Relaxed structures from a DFT study of the reaction Si-CH3 + H2 → Si-H + CH4 of one molecule with one Si-CH3 bond in organosilicate glass (SiCOH) with one methyl group to each Si (modelled as Si22C22O33H66)

They can include metastable forms, forms that only their symmetry keeps from distorting, and reference structures, such as a clean host or a free molecule. Many lattices were held, and may come from another functional. Learned potentials proposed many of the starting structures, and made any amorphous part.

A cell of the film after the reaction, with the volatile product taken out (21 C, 64 H, 33 O and 22 Si atoms), relaxed in r2SCAN+rVV10:
140
Lattice="11.0894 -0.0019 -0.0105 -0.0254 12.0279 0.3979 -0.02 0.3939 12.4046" pbc="T T T"
Si 4.709 3.523 0.144
C 5.8 2.041 0.187
H 1.071 1.804 0.342
O 1.371 7.159 0.309
C 0.778 2.831 0.577
O 5.558 4.854 0.562
O 6.197 7.356 0.929
H 10.861 2.798 0.991
Si 6.383 8.987 0.994
H 6.16 1.841 1.201
O 3.494 3.373 1.213
H 3.992 9.529 1.204
O 3.715 6.615 1.278
Si 5.259 6.16 1.494
H 10.63 0.196 1.719
H 8.657 2.559 1.698
H 9.197 4.244 1.714
Si 2.136 6.649 1.66
Si 1.977 3.561 1.765
C 4.889 9.745 1.796
H 10.081 7.215 1.923
O 7.724 9.283 1.885
H 4.991 10.832 1.875
O 1.649 5.14 2.021
H 7.512 3.847 2.078
C 8.547 3.521 2.215
H 8.6 6.34 2.329
H 0.845 11.068 2.255
C 9.334 7.057 2.704
H 0.939 0.57 2.756
H 2.135 8.803 2.834
H 4.728 9.352 2.807
C 0.25 11.798 2.818
H 7.311 11.95 2.864
C 1.836 7.78 3.079
Si 8.533 8.65 3.143
O 1.919 2.831 3.218
C 5.54 5.798 3.279
H 5.947 0.505 3.405
H 0.791 7.807 3.394
H 6.581 5.581 3.531
H 4.933 4.936 3.585
H 9.836 6.607 3.565
O 9.674 9.696 3.584
C 6.829 11.925 3.848
H 5.234 6.656 3.888
H 2.435 7.46 3.941
Si 8.981 3.329 3.996
H 6.533 10.888 4.034
O 10.558 3.002 4.132
Si 10.485 10.953 4.2
O 7.461 8.448 4.365
Si 1.023 2.922 4.581
O 8.102 2.141 4.655
Si 7.993 0.525 4.752
O 8.629 4.689 4.813
H 3.767 12.118 4.917
O 9.455 11.929 4.986
H 4.33 1.679 5.074
H 1.306 5.315 5.05
O 0.476 10.388 5.277
C 3.968 0.701 5.412
O 1.259 1.538 5.399
C 1.517 4.385 5.588
H 2.59 4.354 5.808
H 4.767 0.235 5.995
Si 7.401 8.207 5.97
H 10.146 6.249 6.093
Si 8.856 5.538 6.168
H 4.974 8.025 6.245
O 7.66 6.63 6.301
H 5.502 9.72 6.343
Si 2.399 0.872 6.355
H 0.985 4.41 6.545
H 2.684 8.592 6.525
H 1.105 7.795 6.647
C 5.754 8.693 6.627
O 8.606 9.077 6.635
O 7.377 12.185 6.617
Si 0.873 10.22 6.84
C 1.725 8.604 7.052
O 1.843 11.451 7.274
O 8.836 4.54 7.442
O 2.631 1.825 7.66
H 5.737 8.632 7.721
O 10.636 10.285 7.777
H 3.02 5.954 7.929
H 4.331 4.766 7.98
Si 9.188 9.629 8.042
H 1.9 8.389 8.108
O 8.841 1.266 8.152
Si 7.652 12.213 8.216
H 5.688 1.528 8.302
C 3.784 5.506 8.574
C 6.109 0.594 8.692
O 8.181 10.733 8.662
O 0.266 1.716 8.793
H 4.49 6.29 8.863
H 5.331 11.838 8.954
Si 1.837 2 9.075
Si 8.892 4.685 9.069
O 9.275 8.417 9.097
Si 9.835 1.766 9.338
H 6.503 4.271 9.438
O 9.942 5.882 9.407
H 6.845 6.004 9.365
O 1.995 3.537 9.578
H 3.424 8.467 9.648
O 9.455 3.304 9.701
C 7.218 5.044 9.741
H 6.27 0.719 9.767
Si 2.994 4.726 10.044
Si 9.997 7.356 10.088
O 0.472 7.787 10.243
C 2.526 0.799 10.294
H 2.405 11.815 10.282
H 3.589 0.994 10.471
C 3.185 8.481 10.716
H 7.215 5.087 10.835
C 9.659 0.727 10.853
O 2.133 5.816 10.894
O 4.111 4.084 11.04
H 2.971 9.518 10.997
H 9.853 11.702 11.042
Si 1.765 7.385 11.139
H 5.735 9.986 11.086
H 7.46 9.599 11.175
H 2.007 0.827 11.257
H 8.645 0.783 11.263
H 4.075 8.159 11.267
H 10.347 1.07 11.633
H 8.095 7.147 11.653
C 9.17 7.335 11.724
C 6.632 10.074 11.709
H 6.869 11.14 11.794
H 6.651 2.581 11.944
H 0.72 3.795 12.048
H 5.238 1.548 12.244
H 9.609 6.546 12.342
H 9.309 8.284 12.252

A cell of the film after the reaction, with the volatile product taken out (21 C, 64 H, 33 O and 22 Si atoms), relaxed in r2SCAN+rVV10:
140
Lattice="11.0894 -0.0019 -0.0105 -0.0254 12.0279 0.3979 -0.02 0.3939 12.4046" pbc="T T T"
C 5.798 1.975 0.228
Si 4.716 3.463 0.175
O 1.399 7.131 0.323
H 1.031 1.776 0.392
C 0.767 2.816 0.606
O 5.57 4.789 0.599
O 6.234 7.288 0.949
H 10.845 2.821 1.009
Si 6.428 8.919 1.01
H 6.148 1.772 1.244
O 3.489 3.32 1.232
H 4.038 9.47 1.213
O 3.741 6.578 1.28
Si 5.279 6.107 1.515
H 8.649 2.5 1.74
Si 2.165 6.62 1.673
H 10.511 0.252 1.8
Si 1.978 3.531 1.79
H 9.15 4.196 1.752
C 4.936 9.69 1.802
O 7.764 9.213 1.907
H 5.042 10.778 1.867
O 1.674 5.115 2.043
H 10.111 7.151 1.979
H 7.48 3.761 2.132
H 0.736 11.133 2.214
C 8.524 3.458 2.26
H 8.632 6.279 2.401
H 0.87 0.594 2.776
C 9.366 7.002 2.765
H 2.18 8.776 2.845
H 4.775 9.31 2.817
C 0.169 11.831 2.841
H 7.31 11.914 2.904
C 1.875 7.754 3.091
O 1.91 2.803 3.244
Si 8.561 8.6 3.181
C 5.536 5.76 3.307
H 5.938 0.453 3.443
H 0.829 7.789 3.405
H 4.907 4.915 3.616
H 6.57 5.524 3.571
H 9.872 6.564 3.63
O 9.698 9.651 3.618
H 5.243 6.631 3.903
C 6.824 11.878 3.886
Si 8.971 3.277 4.038
H 2.471 7.431 3.952
H 6.534 10.838 4.063
O 10.551 2.96 4.169
Si 10.477 10.93 4.231
O 7.475 8.418 4.394
Si 1.019 2.892 4.61
O 8.102 2.087 4.704
Si 7.978 0.473 4.801
O 8.613 4.638 4.851
H 3.791 12.129 4.957
H 4.34 1.688 5.136
H 1.323 5.287 5.06
O 9.434 11.859 5.056
O 0.507 10.386 5.28
O 1.263 1.512 5.433
C 3.981 0.704 5.46
C 1.515 4.359 5.61
H 2.584 4.318 5.845
H 4.778 0.236 6.044
Si 7.398 8.172 5.998
H 10.126 6.206 6.127
Si 8.834 5.497 6.2
O 7.64 6.592 6.321
H 4.969 7.999 6.255
Si 2.404 0.85 6.392
H 5.501 9.692 6.371
H 2.674 8.548 6.495
H 0.97 4.401 6.56
C 5.748 8.661 6.646
H 1.091 7.767 6.666
O 8.605 9.028 6.676
O 7.347 12.14 6.662
Si 0.888 10.195 6.846
C 1.73 8.572 7.048
O 1.86 11.419 7.297
O 8.8 4.511 7.482
O 2.617 1.792 7.708
H 5.726 8.59 7.74
O 10.644 10.26 7.772
H 4.334 4.69 7.998
H 3.029 5.885 7.951
H 1.931 8.362 8.1
Si 9.205 9.597 8.067
O 8.814 1.242 8.185
Si 7.64 12.17 8.258
H 5.66 1.452 8.359
C 3.798 5.439 8.591
C 6.099 0.526 8.749
O 8.2 10.698 8.695
O 0.235 1.721 8.813
H 4.511 6.222 8.866
H 5.332 11.757 9.024
Si 1.808 1.97 9.114
Si 8.87 4.674 9.107
O 9.318 8.397 9.134
Si 9.806 1.754 9.367
O 9.946 5.853 9.427
H 6.856 6.04 9.423
H 6.477 4.314 9.506
O 1.994 3.5 9.627
O 9.412 3.287 9.74
H 3.45 8.443 9.659
H 6.268 0.66 9.823
C 7.212 5.072 9.796
Si 3.018 4.675 10.075
Si 10.036 7.323 10.113
O 0.52 7.728 10.243
C 2.451 0.752 10.342
H 2.323 11.77 10.326
H 3.513 0.93 10.541
C 3.224 8.447 10.73
C 9.635 0.723 10.886
H 7.225 5.118 10.889
O 2.183 5.778 10.933
H 3.013 9.482 11.022
O 4.136 4.023 11.063
H 5.805 9.89 11.089
H 9.826 11.696 11.085
Si 1.806 7.347 11.156
H 7.534 9.535 11.205
H 1.913 0.788 11.293
H 8.618 0.787 11.289
H 4.12 8.121 11.269
H 10.318 1.072 11.668
H 8.154 7.145 11.705
C 6.691 9.998 11.724
C 9.233 7.313 11.761
H 6.908 11.069 11.804
H 6.656 2.513 11.993
H 0.735 3.764 12.065
H 5.237 1.485 12.278
H 9.398 8.257 12.289
H 9.665 6.514 12.373

A cell of the film after the gas was taken out (22 C, 66 H, 33 O and 22 Si atoms), relaxed in r2SCAN+rVV10:
143
Lattice="11.0894 -0.0019 -0.0105 -0.0254 12.0279 0.3979 -0.02 0.3939 12.4046" pbc="T T T"
Si 4.712 3.544 0.149
C 5.816 2.072 0.189
H 0.966 1.786 0.258
O 1.303 7.11 0.309
C 0.787 2.858 0.387
O 5.544 4.87 0.615
H 10.832 2.982 0.671
O 6.138 7.395 0.972
Si 6.335 9.024 1.087
H 6.191 1.896 1.202
O 3.476 3.341 1.19
O 3.663 6.61 1.264
H 3.954 9.545 1.408
Si 5.211 6.184 1.524
H 10.641 0.064 1.719
Si 1.931 3.516 1.665
Si 2.084 6.605 1.65
H 8.933 2.531 1.882
H 9.377 4.248 1.861
H 10.037 7.16 1.901
O 7.717 9.289 1.926
O 1.622 5.085 1.997
C 4.871 9.746 1.974
H 4.97 10.831 2.085
H 7.703 3.767 2.168
H 8.497 6.346 2.2
H 0.85 10.93 2.209
C 8.749 3.503 2.357
C 9.257 6.991 2.648
H 0.981 0.429 2.716
H 1.992 8.752 2.838
C 0.28 11.659 2.795
H 7.43 12.086 2.871
H 4.751 9.318 2.977
O 1.761 2.705 3.063
C 1.771 7.709 3.086
Si 8.515 8.591 3.16
C 5.462 5.822 3.313
H 0.741 7.665 3.447
H 6.08 0.608 3.454
H 9.701 6.455 3.49
H 4.841 4.964 3.602
H 6.498 5.587 3.575
O 9.69 9.58 3.646
H 5.16 6.677 3.928
H 2.429 7.43 3.918
C 6.956 12.017 3.857
H 6.648 10.976 3.994
Si 9.095 3.405 4.166
Si 10.544 10.836 4.209
O 7.435 8.374 4.369
O 10.69 3.331 4.45
Si 1.164 2.936 4.565
Si 8.135 0.516 4.793
O 8.337 2.121 4.786
O 8.508 4.716 4.923
H 2.079 5.199 4.884
H 4.326 1.506 4.958
H 3.776 11.894 4.962
O 9.564 11.851 5.008
O 1.303 1.519 5.349
O 0.554 10.266 5.271
C 3.973 0.564 5.392
C 2.131 4.252 5.43
H 3.186 3.964 5.502
H 10.34 7.369 5.569
H 0.064 5.809 5.761
Si 7.317 8.205 5.981
C 10.391 6.462 6.18
H 4.879 8.092 6.151
H 5.448 9.775 6.215
Si 2.411 0.832 6.329
Si 8.771 5.579 6.275
H 1.733 7.896 6.346
O 7.545 6.649 6.406
H 4.754 12.194 6.413
H 1.772 4.414 6.451
C 5.657 8.753 6.546
O 8.508 9.106 6.63
O 7.474 12.14 6.63
Si 0.919 10.157 6.851
C 1.914 8.631 7.136
H 2.983 8.862 7.147
H 10.727 6.751 7.18
O 1.78 11.463 7.295
O 8.732 4.567 7.546
O 2.696 1.813 7.599
H 5.591 8.729 7.64
O 10.65 10.146 7.738
H 3.235 6.099 7.914
Si 9.174 9.572 8.027
O 8.995 1.22 8.113
H 4.598 4.982 8.055
H 1.649 8.171 8.091
Si 7.763 12.201 8.227
H 5.839 1.58 8.29
C 3.963 5.676 8.615
C 6.243 0.651 8.708
O 8.251 10.716 8.709
O 0.374 1.798 8.817
Si 1.952 2.087 9.025
H 4.596 6.492 8.976
O 9.228 8.316 9.032
H 5.446 11.907 9.008
Si 8.858 4.638 9.17
Si 9.934 1.743 9.333
O 2.135 3.656 9.409
O 9.916 5.821 9.54
H 6.813 5.924 9.581
O 9.45 3.24 9.734
H 6.495 4.189 9.66
H 3.281 8.684 9.697
H 6.421 0.809 9.777
C 7.217 4.967 9.929
Si 3.088 4.83 9.997
Si 9.938 7.339 10.114
C 2.692 0.97 10.293
O 0.408 7.793 10.254
H 3.767 1.156 10.378
H 2.529 11.958 10.374
C 9.792 0.63 10.799
O 2.163 5.883 10.826
C 3.08 8.604 10.77
H 10.085 11.64 10.945
O 4.129 4.146 11.045
H 7.275 5.006 11.022
Si 1.717 7.418 11.137
H 2.826 9.603 11.139
H 8.763 0.571 11.169
H 7.335 9.761 11.241
H 5.596 10.1 11.226
H 2.245 1.091 11.283
H 3.998 8.282 11.272
H 10.417 0.989 11.622
H 7.99 7.282 11.618
C 9.069 7.424 11.723
H 0.902 3.746 11.824
C 6.511 10.185 11.822
H 6.659 2.604 11.933
H 6.718 11.254 11.952
H 9.236 8.38 12.228
H 5.256 1.568 12.274
H 9.445 6.632 12.377

A cell of the film with the gas or its products, at a minimum along the reaction's path (22 C, 68 H, 33 O and 22 Si atoms), relaxed in r2SCAN+rVV10:
145
Lattice="11.0894 -0.0019 -0.0105 -0.0254 12.0279 0.3979 -0.02 0.3939 12.4046" pbc="T T T"
C 5.85 2.094 0.194
Si 4.735 3.558 0.167
H 1.071 1.695 0.273
O 1.237 7.041 0.319
C 0.857 2.761 0.396
O 5.561 4.889 0.631
H 10.895 2.853 0.667
O 6.078 7.43 0.969
Si 6.292 9.056 1.072
H 6.224 1.922 1.208
O 3.517 3.332 1.225
O 3.621 6.577 1.247
H 3.918 9.584 1.412
Si 5.18 6.201 1.525
Si 2.046 6.552 1.649
Si 1.964 3.465 1.684
H 8.957 2.567 1.794
H 9.487 4.261 1.8
H 10.004 7.164 1.83
O 7.688 9.307 1.895
O 1.606 5.026 2
C 4.841 9.794 1.966
H 7.784 3.859 2.067
H 4.937 10.881 2.06
H 10.672 12.061 2.074
H 8.471 6.349 2.162
H 0.899 10.892 2.198
C 8.813 3.542 2.274
C 9.236 7 2.591
H 1.018 0.395 2.7
H 1.955 8.7 2.831
C 0.319 11.627 2.769
H 7.389 12.016 2.849
H 4.73 9.381 2.976
O 1.8 2.665 3.088
C 1.732 7.658 3.083
Si 8.497 8.596 3.116
C 5.426 5.853 3.317
H 6.058 0.556 3.447
H 9.694 6.471 3.43
H 0.699 7.617 3.438
H 4.808 4.995 3.609
H 6.463 5.622 3.581
O 9.676 9.579 3.605
C 6.939 11.972 3.847
H 5.119 6.711 3.926
H 2.385 7.383 3.92
H 6.64 10.933 4.02
Si 9.113 3.41 4.089
Si 10.547 10.822 4.171
O 7.428 8.363 4.329
O 10.699 3.315 4.416
Si 1.169 2.919 4.574
Si 8.143 0.52 4.739
O 8.326 2.125 4.667
H 4.285 1.403 4.89
O 8.514 4.712 4.855
H 2.085 5.183 4.903
H 3.702 11.794 4.917
O 9.574 11.86 4.948
C 3.927 0.468 5.338
O 0.532 10.241 5.252
O 1.285 1.512 5.379
C 2.123 4.236 5.449
H 3.175 3.942 5.538
H 10.305 7.37 5.553
H 0.048 5.819 5.723
Si 7.276 8.175 5.936
H 4.832 8.048 5.984
Si 8.754 5.557 6.223
C 10.366 6.454 6.152
H 5.389 9.721 6.211
Si 2.4 0.782 6.318
H 4.717 12.095 6.346
O 7.522 6.62 6.354
H 1.647 7.847 6.378
H 1.749 4.4 6.466
C 5.591 8.675 6.463
O 8.426 9.097 6.623
O 7.522 12.193 6.604
Si 0.872 10.13 6.838
C 1.863 8.605 7.136
H 2.934 8.823 7.104
H 10.696 6.732 7.156
O 1.729 11.435 7.296
O 8.699 4.529 7.482
H 5.477 8.559 7.546
O 2.774 1.739 7.583
O 10.59 10.119 7.702
O 9.213 1.151 8.023
H 3.322 6.218 7.976
Si 9.108 9.569 8.009
H 4.694 5.112 8.121
H 1.626 8.178 8.115
Si 7.866 12.262 8.188
H 6.259 1.948 8.307
H 3.811 10.71 8.538
H 5.546 0.354 8.555
C 6.455 0.942 8.696
C 4.03 5.775 8.685
O 8.208 10.739 8.683
H 4.49 10.514 8.775
O 0.519 1.745 8.905
Si 2.094 2.079 9.026
O 9.16 8.324 9.027
Si 8.861 4.583 9.104
H 4.638 6.582 9.103
Si 10.049 1.707 9.303
O 2.249 3.669 9.319
O 9.862 5.816 9.464
O 9.541 3.214 9.636
H 6.775 5.767 9.597
H 6.531 4.02 9.674
H 3.239 8.608 9.725
H 6.644 1.024 9.771
C 7.231 4.825 9.918
Si 3.116 4.86 9.997
Si 9.857 7.314 10.089
C 2.91 1.055 10.324
H 3.994 1.204 10.297
O 0.322 7.765 10.277
H 2.686 12.022 10.534
C 9.808 0.628 10.782
O 2.103 5.855 10.796
C 2.986 8.581 10.787
H 7.334 4.862 11.008
H 10.083 11.626 10.96
H 8.763 0.604 11.112
O 4.123 4.178 11.078
Si 1.639 7.379 11.143
H 2.69 9.593 11.084
H 7.26 9.748 11.207
H 5.529 10.128 11.221
H 2.56 1.298 11.331
H 3.886 8.312 11.349
H 7.865 7.229 11.531
H 10.411 0.988 11.621
C 8.942 7.357 11.674
H 0.967 3.653 11.834
C 6.457 10.2 11.798
H 6.693 2.629 11.939
H 6.691 11.266 11.906
H 9.098 8.303 12.201
H 5.295 1.587 12.28
H 9.287 6.551 12.328

A cell of the film with the gas or its products, at a minimum along the reaction's path (22 C, 68 H, 33 O and 22 Si atoms), relaxed in r2SCAN+rVV10:
145
Lattice="11.0894 -0.0019 -0.0105 -0.0254 12.0279 0.3979 -0.02 0.3939 12.4046" pbc="T T T"
C 0.55 3.136 0.162
Si 4.587 3.509 0.158
C 5.627 2.007 0.361
H 10.592 3.213 0.452
H 4.03 9.646 0.535
O 5.433 4.819 0.635
O 6.186 7.303 0.947
Si 6.357 8.94 0.962
O 3.24 3.425 1.063
H 5.892 1.844 1.41
C 4.743 9.759 1.359
Si 1.692 3.698 1.484
O 3.721 6.638 1.518
H 4.895 10.829 1.536
Si 5.257 6.13 1.584
Si 2.112 6.764 1.61
O 1.468 5.282 1.816
H 10.681 0.211 1.865
H 9.224 2.542 2.125
H 9.511 4.291 2.143
H 9.823 7.238 2.139
O 7.453 9.315 2.119
H 7.868 3.657 2.34
H 4.284 9.337 2.255
H 0.731 10.914 2.282
H 8.307 6.407 2.455
H 7.328 0.333 2.631
C 8.921 3.486 2.591
H 1.066 0.347 2.849
H 2.004 8.89 2.791
O 1.409 2.873 2.854
C 9.048 7.079 2.891
C 0.266 11.683 2.908
C 1.634 7.879 2.987
H 0.553 7.944 3.132
C 5.653 5.743 3.341
Si 8.319 8.703 3.346
H 6.682 5.431 3.528
C 6.899 0.135 3.62
H 5.98 0.723 3.722
H 4.997 4.931 3.677
H 9.504 6.571 3.741
O 9.529 9.716 3.681
H 2.08 7.545 3.93
H 3.882 11.18 3.923
H 5.457 6.612 3.98
H 6.6 11.106 4.052
Si 10.454 10.894 4.296
Si 9.167 3.394 4.416
H 4.672 9.658 4.413
Si 1.214 2.982 4.463
O 7.326 8.601 4.645
H 2.913 9.877 4.65
H 1.995 5.304 4.725
C 3.883 10.373 4.657
O 10.738 3.207 4.788
Si 8.085 0.58 4.954
O 8.287 2.184 5.027
H 3.307 4.143 4.995
O 1.679 1.549 5.09
O 8.64 4.751 5.127
O 9.524 11.952 5.103
C 2.244 4.337 5.173
O 0.406 10.247 5.373
H 10.649 7.13 5.605
H 4.076 10.787 5.646
H 3.894 0.828 6.068
Si 7.42 8.312 6.244
H 2.104 4.406 6.256
H 1.937 8.063 6.284
Si 2.466 0.971 6.384
H 0.219 5.669 6.373
C 10.531 6.433 6.442
Si 8.869 5.63 6.47
O 7.672 6.731 6.509
H 5.028 8.22 6.764
O 8.709 9.139 6.806
O 7.462 12.124 6.782
Si 0.952 10.228 6.901
H 5.664 9.867 6.974
C 2.011 8.737 7.142
C 5.882 8.806 7.117
O 1.816 11.572 7.212
H 3.059 9.027 7.256
H 10.713 6.987 7.365
O 2.354 2.011 7.621
O 8.715 4.663 7.766
H 4.411 4.699 7.917
H 3.212 5.998 7.88
O 10.793 10.236 7.942
H 1.704 8.186 8.033
H 5.999 8.621 8.193
Si 9.316 9.647 8.216
H 5.582 1.299 8.397
O 8.715 1.36 8.375
Si 7.672 12.185 8.389
C 3.945 5.489 8.517
C 6.06 0.399 8.8
H 4.724 6.209 8.781
O 8.355 10.776 8.859
O 0.112 1.948 8.99
H 5.363 11.58 9.019
Si 1.705 2.182 9.105
O 9.361 8.415 9.262
Si 8.816 4.809 9.384
H 3.653 8.405 9.457
Si 9.693 1.877 9.567
O 1.983 3.717 9.556
O 10.004 5.881 9.709
H 6.413 4.691 9.835
H 6.962 6.373 9.755
H 6.159 0.527 9.883
O 9.223 3.368 10.008
Si 3.116 4.788 10.004
C 7.225 5.369 10.111
O 0.661 7.806 10.148
Si 10.172 7.405 10.243
C 2.474 0.96 10.256
H 3.563 1.075 10.271
H 2.218 11.974 10.308
C 3.39 8.582 10.504
H 3.163 9.647 10.62
O 2.394 5.944 10.895
H 6.234 9.711 10.93
C 9.592 0.749 11.024
O 4.178 4.036 10.986
Si 1.989 7.514 11.037
H 4.269 8.348 11.116
H 9.742 11.738 11.126
H 7.264 5.401 11.205
H 2.11 1.058 11.284
H 7.911 9.492 11.431
H 8.601 0.801 11.489
H 0.655 4.105 11.646
C 6.954 9.921 11.729
H 10.325 1.014 11.791
H 7.084 11.008 11.765
C 9.577 7.501 11.975
H 8.503 7.314 12.06
H 6.535 2.51 12.193
H 0.73 2.479 12.336
H 5.085 1.509 12.404
H 9.799 8.47 12.433
H 10.097 6.733 12.557
O 1.591 7.782 12.595

A cell of the film after the reaction, with the volatile product taken out (21 C, 64 H, 33 O and 22 Si atoms), relaxed in r2SCAN+rVV10:
140
Lattice="11.0894 -0.0019 -0.0105 -0.0254 12.0279 0.3979 -0.02 0.3939 12.4046" pbc="T T T"
Si 4.695 3.592 0.221
H 0.893 1.866 0.271
C 5.783 2.111 0.311
C 0.769 2.952 0.327
O 1.352 7.22 0.315
H 10.804 3.149 0.522
O 5.536 4.912 0.687
O 6.142 7.438 1.026
Si 6.335 9.069 1.126
O 3.428 3.42 1.229
H 6.126 1.949 1.337
O 3.668 6.659 1.34
H 3.945 9.597 1.364
Si 1.866 3.604 1.649
Si 5.216 6.232 1.591
Si 2.08 6.685 1.674
H 9.131 2.579 1.983
H 9.579 4.296 2.024
O 1.567 5.173 1.984
H 9.996 7.182 2.014
O 7.686 9.345 2.012
C 4.846 9.809 1.952
H 4.942 10.896 2.044
H 10.556 12.068 2.128
H 7.884 3.815 2.206
H 8.438 6.389 2.257
H 0.827 10.951 2.264
C 8.916 3.543 2.459
H 7.239 0.152 2.57
H 0.908 0.479 2.72
C 9.191 7.02 2.735
C 0.231 11.681 2.823
H 2.019 8.818 2.883
O 1.622 2.781 3.027
H 4.695 9.402 2.959
C 1.744 7.783 3.109
Si 8.477 8.633 3.241
C 5.48 5.874 3.378
H 0.697 7.777 3.421
H 6.517 5.634 3.633
H 9.602 6.471 3.584
H 5.924 0.585 3.684
H 4.859 5.019 3.671
O 9.682 9.59 3.719
H 5.185 6.73 3.995
H 2.351 7.469 3.966
C 6.828 12.043 3.985
H 6.585 10.982 4.098
Si 9.134 3.407 4.285
Si 10.507 10.878 4.254
O 7.404 8.45 4.462
Si 1.197 2.944 4.591
O 10.702 3.25 4.682
O 8.272 2.155 4.829
Si 8.075 0.549 4.855
H 2.072 5.228 4.883
O 8.555 4.733 5.022
O 9.503 11.897 5.016
O 1.501 1.508 5.296
O 0.518 10.351 5.336
H 3.256 4.008 5.383
C 2.192 4.271 5.401
H 10.41 7.316 5.593
H 3.793 0.548 5.793
H 0.11 5.782 6.003
Si 7.329 8.253 6.074
C 10.415 6.477 6.298
H 4.897 8.15 6.285
Si 2.483 0.841 6.4
Si 8.787 5.61 6.37
H 1.707 7.944 6.365
H 5.478 9.828 6.406
H 1.91 4.402 6.451
O 7.567 6.689 6.46
C 5.686 8.791 6.692
O 8.537 9.141 6.711
O 7.475 12.173 6.715
Si 0.915 10.207 6.903
C 1.921 8.682 7.144
H 2.988 8.918 7.109
H 10.686 6.869 7.282
O 1.786 11.507 7.359
O 2.729 1.864 7.638
O 8.707 4.613 7.65
H 5.639 8.724 7.785
O 10.67 10.186 7.824
H 3.332 6.178 7.973
H 4.671 5.031 8.113
H 1.698 8.224 8.111
Si 9.19 9.615 8.11
O 9.034 1.262 8.16
Si 7.787 12.25 8.303
H 5.901 1.665 8.379
C 4.046 5.733 8.675
C 6.284 0.727 8.798
O 0.406 1.89 8.84
O 8.271 10.764 8.788
H 4.694 6.532 9.047
Si 1.985 2.163 9.062
O 9.234 8.363 9.122
H 5.473 11.999 9.089
Si 8.87 4.677 9.27
Si 9.974 1.791 9.377
O 2.184 3.734 9.423
O 9.935 5.861 9.619
H 3.363 8.695 9.689
O 9.473 3.273 9.811
H 6.518 4.232 9.809
H 6.844 5.966 9.755
H 6.462 0.88 9.867
Si 3.142 4.891 10.04
C 7.251 5 10.075
Si 9.978 7.384 10.181
C 2.71 1.052 10.345
O 0.454 7.836 10.258
H 3.797 1.18 10.383
H 2.477 12.039 10.473
C 9.873 0.646 10.82
C 3.131 8.664 10.757
O 2.221 5.948 10.867
H 10.179 11.668 10.936
O 4.153 4.18 11.099
Si 1.767 7.489 11.147
H 2.868 9.679 11.074
H 8.848 0.562 11.196
H 7.336 5.019 11.166
H 5.683 10.105 11.226
H 2.311 1.236 11.346
H 4.035 8.366 11.298
H 7.418 9.761 11.316
H 10.5 0.993 11.646
H 0.979 3.774 11.752
H 8.091 7.308 11.763
C 9.171 7.471 11.821
C 6.574 10.2 11.856
H 6.78 11.271 11.971
H 6.646 2.629 12.078
H 9.343 8.435 12.311
H 5.228 1.605 12.393
H 9.591 6.692 12.464
